Relaxed structures from a DFT study of NH adsorbed on fluorinated monoclinic HfO2(-111), with 18.3 F per nm²

They can include metastable forms and reference structures, such as a clean host or a free molecule. Learned potentials proposed many of the starting structures, and made any amorphous part.

A slab (F48HHf36NO48), relaxed in r2SCAN+rVV10 with the first 48 atoms held:
134
Lattice="11.8704 0 0 -4.9449 11.0328 0 0 0 28" pbc="T T F"
F 9.338 1.95 5.002
F 3.736 5.632 5
F -1.868 9.308 5
F 6.496 1.331 5.55
F 0.893 5.012 5.549
F 7.156 8.689 5.55
F 2.478 2.905 5.79
F 8.741 6.584 5.793
F 3.136 10.257 5.793
F -0.059 2.375 5.91
F 6.208 6.051 5.912
F 0.603 9.726 5.913
F 7.902 3.656 6.112
F 2.297 7.333 6.113
F -3.308 11.009 6.113
F 10.588 0.273 6.436
F 4.982 3.952 6.436
F -0.624 7.63 6.437
O 4.238 0.622 6.831
Hf 9.644 2.478 6.787
O -1.368 4.301 6.831
Hf 4.039 6.155 6.787
O 4.898 7.978 6.832
Hf -1.566 9.832 6.787
Hf 6.326 0.195 7.047
Hf 0.721 3.875 7.045
Hf 6.986 7.552 7.046
Hf 3.796 2.488 7.232
Hf -1.809 6.166 7.234
Hf 4.457 9.844 7.234
F 8.348 0.873 7.5
F 2.743 4.551 7.499
F -2.862 8.229 7.502
Hf 0.484 0.349 7.714
Hf 6.749 4.027 7.713
Hf 1.143 7.705 7.713
F 1.806 2.053 7.871
O 5.873 2.157 7.941
F 8.072 5.729 7.873
O 0.267 5.835 7.941
F 2.467 9.407 7.875
O 6.533 9.512 7.942
O -0.677 2.062 8.205
O 5.588 5.74 8.205
O -0.017 9.419 8.206
O 8.494 3.226 8.455
O 2.889 6.904 8.455
O -2.716 10.583 8.455
O 3.799 2.903 9.161
O -1.798 6.603 9.187
O 4.47 10.266 9.175
O 6.576 0.137 9.457
O 1.008 3.897 9.481
O 7.268 7.561 9.506
O 0.22 0.251 9.807
O 6.457 3.95 9.805
O 0.877 7.608 9.816
Hf 5.529 1.946 10.058
Hf -0.13 5.663 10.118
Hf 6.166 9.33 10.093
O 4.215 0.396 10.302
Hf -0.3 2.321 10.283
O -1.388 4.096 10.254
Hf 5.978 5.994 10.298
O 4.856 7.775 10.274
Hf 0.366 9.658 10.282
Hf 8.511 3.451 10.525
O 4.012 5.349 10.543
Hf 2.928 7.134 10.496
O -1.574 9.045 10.543
Hf -2.692 10.818 10.497
O 9.666 1.685 10.553
Hf 2.744 3.785 10.687
Hf 8.366 0.151 10.758
Hf -2.851 7.478 10.766
O 1.723 1.864 10.995
O 8.011 5.534 10.984
O 2.409 9.191 11.011
O 7.263 1.894 11.119
O 1.608 5.584 11.374
O -3.939 9.268 11.353
O 4.421 2.781 11.616
O 5.158 10.223 11.627
O -1.134 6.563 11.699
O -0.31 2.557 12.392
O 5.984 6.259 12.351
O 0.404 9.872 12.464
O 2.664 0.123 12.591
O 9.002 3.824 12.584
O 3.246 7.311 12.617
O 2.412 3.622 12.844
F 6.394 3.765 12.942
O -3.255 7.276 12.918
O 3.151 10.897 12.858
F 0.222 0.054 13.044
Hf 1.454 1.815 13.091
Hf 7.713 5.371 13.065
Hf 2.217 9.122 13.056
F 6.205 8.539 13.327
F 5.619 1.24 13.445
F 0.812 7.403 13.374
Hf 4.522 3.245 13.527
F -0.139 4.99 13.542
Hf 2.044 5.584 13.623
Hf 5.147 10.516 13.616
Hf -1.269 6.924 13.725
O 4.07 5.102 13.944
O -1.572 8.879 13.927
Hf -3.682 9.209 13.862
Hf -0.827 10.718 13.887
Hf -1.492 3.329 14.008
Hf 4.886 6.936 14.09
O 9.91 1.362 14.269
F 3.994 8.975 14.329
F 3.27 1.812 14.355
F 9.364 5.395 14.463
F 0.465 2.359 14.728
F 6.608 5.767 14.713
F 7.97 2.873 14.772
F 1.698 10.117 14.821
F 2.819 6.963 14.962
F -2.784 10.718 14.965
F 6.569 10.073 15.067
N 9.088 0.626 15.225
Hf 6.938 1.234 15.243
F 1.691 4.655 15.235
F 5.542 2.85 15.291
F 8.185 8.028 15.338
F -0.47 6.792 15.459
F 4.872 0.359 15.646
F -1.502 3.552 15.89
F 5.29 7.489 15.857
H 9.6 0.702 16.106
F 7.071 1.149 17.094

A slab (F48Hf36O48), relaxed in r2SCAN+rVV10 with the first 48 atoms held:
132
Lattice="11.8704 0 0 -4.9449 11.0328 0 0 0 28" pbc="T T F"
F 9.338 1.95 5.002
F 3.736 5.632 5
F -1.868 9.308 5
F 6.496 1.331 5.55
F 0.893 5.012 5.549
F 7.156 8.689 5.55
F 2.478 2.905 5.79
F 8.741 6.584 5.793
F 3.136 10.257 5.793
F -0.059 2.375 5.91
F 6.208 6.051 5.912
F 0.603 9.726 5.913
F 7.902 3.656 6.112
F 2.297 7.333 6.113
F -3.308 11.009 6.113
F 10.588 0.273 6.436
F 4.982 3.952 6.436
F -0.624 7.63 6.437
O 4.238 0.622 6.831
Hf 9.644 2.478 6.787
O -1.368 4.301 6.831
Hf 4.039 6.155 6.787
O 4.898 7.978 6.832
Hf -1.566 9.832 6.787
Hf 6.326 0.195 7.047
Hf 0.721 3.875 7.045
Hf 6.986 7.552 7.046
Hf 3.796 2.488 7.232
Hf -1.809 6.166 7.234
Hf 4.457 9.844 7.234
F 8.348 0.873 7.5
F 2.743 4.551 7.499
F -2.862 8.229 7.502
Hf 0.484 0.349 7.714
Hf 6.749 4.027 7.713
Hf 1.143 7.705 7.713
F 1.806 2.053 7.871
O 5.873 2.157 7.941
F 8.072 5.729 7.873
O 0.267 5.835 7.941
F 2.467 9.407 7.875
O 6.533 9.512 7.942
O -0.677 2.062 8.205
O 5.588 5.74 8.205
O -0.017 9.419 8.206
O 8.494 3.226 8.455
O 2.889 6.904 8.455
O -2.716 10.583 8.455
O 3.806 2.895 9.181
O -1.796 6.615 9.17
O 4.449 10.24 9.181
O 6.586 0.129 9.482
O 1.01 3.905 9.477
O 7.254 7.55 9.493
O 0.227 0.262 9.795
O 6.46 3.938 9.804
O 0.868 7.608 9.808
Hf 5.531 1.95 10.085
Hf -0.138 5.656 10.104
Hf 6.163 9.334 10.082
O -1.402 4.09 10.235
O 4.23 0.402 10.318
Hf -0.293 2.323 10.266
Hf 5.967 5.977 10.283
O 4.867 7.775 10.334
Hf 0.382 9.65 10.312
Hf 8.517 3.43 10.529
O 3.996 5.359 10.501
Hf 2.916 7.152 10.504
Hf -2.686 10.829 10.48
O 9.659 1.679 10.553
O -1.557 9.046 10.578
Hf 2.748 3.801 10.7
Hf -2.864 7.48 10.736
Hf 8.351 0.128 10.792
O 1.756 1.88 10.961
O 8.006 5.522 10.982
O 2.373 9.155 11.091
O 7.255 1.887 11.158
O -3.934 9.283 11.319
O 1.613 5.595 11.352
O 5.211 10.298 11.59
O 4.514 2.867 11.712
O -1.226 6.493 11.652
O -0.23 2.65 12.318
O 5.914 6.043 12.346
O 2.678 0.2 12.531
O 0.433 9.957 12.543
O 8.922 3.764 12.644
O 3.282 7.301 12.653
O 2.417 3.674 12.858
O 8.556 7.275 12.874
O 3.159 10.794 12.869
F 0.241 0.07 13.018
Hf 7.704 5.358 13.049
F 0.686 7.429 12.988
Hf 1.453 1.848 13.065
F 6.187 8.472 13.195
Hf 2.184 9.085 13.221
F -0.129 5.034 13.518
Hf 5.119 10.629 13.547
Hf 4.46 3.314 13.632
F 6.436 3.747 13.568
Hf 1.964 5.692 13.607
Hf -1.307 6.925 13.652
F 5.502 1.286 13.773
O -1.654 8.889 13.82
Hf -3.758 9.179 13.824
Hf -0.919 10.719 13.832
Hf 10.409 3.227 13.975
Hf 4.914 6.97 14.037
O 9.932 1.38 14.099
O 3.977 5.196 14.067
F 3.189 1.854 14.391
F 9.34 5.46 14.442
F 4.067 9.041 14.411
F 0.491 2.442 14.708
F 6.703 6.082 14.698
F 2.23 7.462 14.776
F -2.911 10.745 14.863
F 6.471 9.979 14.996
F 1.715 10.296 15.018
F 1.678 4.847 15.275
F -0.365 6.943 15.318
F 7.825 2.077 15.4
F 8.199 8.077 15.354
F 5.164 2.809 15.674
F 4.457 0.082 15.813
F -1.597 3.604 15.828
Hf 6.278 1.129 15.897
F 4.802 7.143 15.915
F 6.499 0.893 17.733
